Relaxed surfaces of ThTcSi (Pnma)

Miller indices refer to the conventional cell with roughly a = 7.5 Å, b = 4.4 Å, c = 7.0 Å. A slab's termination, or an adsorbate's site, needn't be the most stable one. Unless it was free, the lattice is the bulk crystal's, which may come from another functional.

A (101) slab with H added as an adsorbate (1 H, 16 Si, 16 Tc and 16 Th atoms), relaxed in RPBE with the first 26 atoms held:
49
Lattice="9.1582 0 0 0 10.2276 0 0 0 24.255" pbc="T T F"
Th 3.434 0.961 6.64
Th 8.013 0.961 6.64
Th 1.145 5.751 6.859
Th 5.724 5.751 6.859
Si 3.434 8.046 6.861
Si 8.013 8.046 6.861
Tc 1.145 2.797 7.523
Tc 5.724 2.797 7.523
Si 3.434 3.846 7.852
Si 8.013 3.846 7.852
Tc 1.145 8.452 7.86
Tc 5.724 8.452 7.86
Si 1.145 0.665 8.733
Si 5.724 0.665 8.733
Tc 3.434 6.294 8.743
Tc 8.013 6.294 8.743
Tc 3.434 1.733 9.4
Tc 8.013 1.733 9.4
Si 1.145 6.91 9.816
Si 5.724 6.91 9.816
Th 3.434 9.09 9.777
Th 8.013 9.09 9.777
Th 1.145 3.696 10.061
Th 5.724 3.696 10.061
Th 3.434 5.821 11.694
Th 8.013 5.821 11.694
Si 3.433 2.604 11.945
Si 8.012 2.601 11.934
Th 1.149 0.423 11.981
Th 5.711 0.423 11.981
Tc 1.158 7.765 12.374
Tc 5.709 7.766 12.371
Tc 1.14 3.217 13.007
Tc 5.726 3.219 13.006
Si 3.433 8.816 13.036
Si 8.012 8.849 13.011
Tc 3.432 1.061 13.904
Tc 8.012 1.059 13.894
Si 1.156 5.672 13.912
Si 5.711 5.675 13.911
Tc 8.013 6.719 14.221
Tc 3.433 6.705 14.356
Si 1.142 1.482 14.891
Si 5.724 1.483 14.891
Th 3.433 3.777 14.891
Th 8.012 3.767 14.885
Th 1.11 8.589 15.134
Th 5.756 8.594 15.128
H 3.444 7.679 15.859

A (101) slab with N added as an adsorbate (1 N, 16 Si, 16 Tc and 16 Th atoms), relaxed in RPBE with the first 26 atoms held:
49
Lattice="9.1582 0 0 0 10.2276 0 0 0 24.255" pbc="T T F"
Th 3.434 0.961 6.64
Th 8.013 0.961 6.64
Th 1.145 5.751 6.859
Th 5.724 5.751 6.859
Si 3.434 8.046 6.861
Si 8.013 8.046 6.861
Tc 1.145 2.797 7.523
Tc 5.724 2.797 7.523
Si 3.434 3.846 7.852
Si 8.013 3.846 7.852
Tc 1.145 8.452 7.86
Tc 5.724 8.452 7.86
Si 1.145 0.665 8.733
Si 5.724 0.665 8.733
Tc 3.434 6.294 8.743
Tc 8.013 6.294 8.743
Tc 3.434 1.733 9.4
Tc 8.013 1.733 9.4
Si 1.145 6.91 9.816
Si 5.724 6.91 9.816
Th 3.434 9.09 9.777
Th 8.013 9.09 9.777
Th 1.145 3.696 10.061
Th 5.724 3.696 10.061
Th 3.434 5.821 11.694
Th 8.013 5.821 11.694
Si 3.434 2.595 11.93
Si 8.014 2.572 11.928
Th 1.167 0.384 12.006
Th 5.701 0.384 12.006
Tc 1.144 7.742 12.337
Tc 5.725 7.742 12.337
Si 8.014 8.789 12.935
Tc 1.143 3.204 12.986
Tc 5.725 3.205 12.986
Si 3.434 8.848 13.142
Tc 8.013 1.008 13.874
Tc 3.434 1.103 13.908
Si 1.148 5.687 13.889
Si 5.721 5.687 13.889
Tc 3.434 6.676 14.228
Tc 8.014 6.671 14.249
Si 1.135 1.492 14.882
Si 5.733 1.492 14.882
Th 3.434 3.816 14.858
Th 8.014 3.773 14.855
Th 0.86 8.642 15.327
Th 6.009 8.643 15.327
N 8.014 7.974 15.976

A (101) slab with N added as an adsorbate (1 N, 16 Si, 16 Tc and 16 Th atoms), relaxed in RPBE with the first 26 atoms held:
49
Lattice="9.1582 0 0 0 10.2276 0 0 0 24.255" pbc="T T F"
Th 3.434 0.961 6.64
Th 8.013 0.961 6.64
Th 1.145 5.751 6.859
Th 5.724 5.751 6.859
Si 3.434 8.046 6.861
Si 8.013 8.046 6.861
Tc 1.145 2.797 7.523
Tc 5.724 2.797 7.523
Si 3.434 3.846 7.852
Si 8.013 3.846 7.852
Tc 1.145 8.452 7.86
Tc 5.724 8.452 7.86
Si 1.145 0.665 8.733
Si 5.724 0.665 8.733
Tc 3.434 6.294 8.743
Tc 8.013 6.294 8.743
Tc 3.434 1.733 9.4
Tc 8.013 1.733 9.4
Si 1.145 6.91 9.816
Si 5.724 6.91 9.816
Th 3.434 9.09 9.777
Th 8.013 9.09 9.777
Th 1.145 3.696 10.061
Th 5.724 3.696 10.061
Th 3.434 5.821 11.694
Th 8.013 5.821 11.694
Si 8.013 2.625 11.947
Th 1.144 0.453 11.982
Th 5.724 0.453 11.982
Si 3.434 2.598 11.966
Tc 1.146 7.806 12.336
Tc 5.723 7.806 12.336
Tc 1.164 3.218 13.023
Tc 5.705 3.218 13.023
Si 3.434 8.812 12.974
Si 8.013 8.866 12.999
Tc 8.013 1.096 13.918
Si 1.159 5.726 13.919
Si 5.709 5.726 13.919
Tc 3.434 0.967 13.994
Tc 3.434 6.71 14.205
Tc 8.013 6.739 14.218
Si 1.117 1.568 14.918
Si 5.752 1.568 14.918
Th 3.434 3.84 14.926
Th 8.013 3.843 14.883
N 3.434 9.09 14.934
Th 1.169 8.705 15.15
Th 5.699 8.705 15.15

A (101) slab (16 Si, 16 Tc and 16 Th atoms), relaxed in RPBE with the first 26 atoms held:
48
Lattice="9.1582 0 0 0 10.2276 0 0 0 24.255" pbc="T T F"
Th 3.434 0.961 6.64
Th 8.013 0.961 6.64
Th 1.145 5.751 6.859
Th 5.724 5.751 6.859
Si 3.434 8.046 6.861
Si 8.013 8.046 6.861
Tc 1.145 2.797 7.523
Tc 5.724 2.797 7.523
Si 3.434 3.846 7.852
Si 8.013 3.846 7.852
Tc 1.145 8.452 7.86
Tc 5.724 8.452 7.86
Si 1.145 0.665 8.733
Si 5.724 0.665 8.733
Tc 3.434 6.294 8.743
Tc 8.013 6.294 8.743
Tc 3.434 1.733 9.4
Tc 8.013 1.733 9.4
Si 1.145 6.91 9.816
Si 5.724 6.91 9.816
Th 3.434 9.09 9.777
Th 8.013 9.09 9.777
Th 1.145 3.696 10.061
Th 5.724 3.696 10.061
Th 3.434 5.821 11.694
Th 8.013 5.821 11.694
Si 3.435 2.61 11.941
Si 8.014 2.609 11.942
Th 1.146 0.431 11.98
Th 5.724 0.431 11.98
Tc 1.145 7.79 12.354
Tc 5.724 7.79 12.354
Tc 1.145 3.225 13.012
Tc 5.724 3.225 13.012
Si 3.435 8.855 13.02
Si 8.014 8.854 13.018
Tc 3.435 1.073 13.901
Tc 8.014 1.072 13.901
Si 1.144 5.674 13.903
Si 5.725 5.674 13.903
Tc 3.434 6.721 14.228
Tc 8.014 6.723 14.229
Si 1.145 1.475 14.897
Si 5.724 1.475 14.897
Th 3.435 3.77 14.895
Th 8.014 3.769 14.895
Th 1.143 8.558 15.113
Th 5.726 8.558 15.113
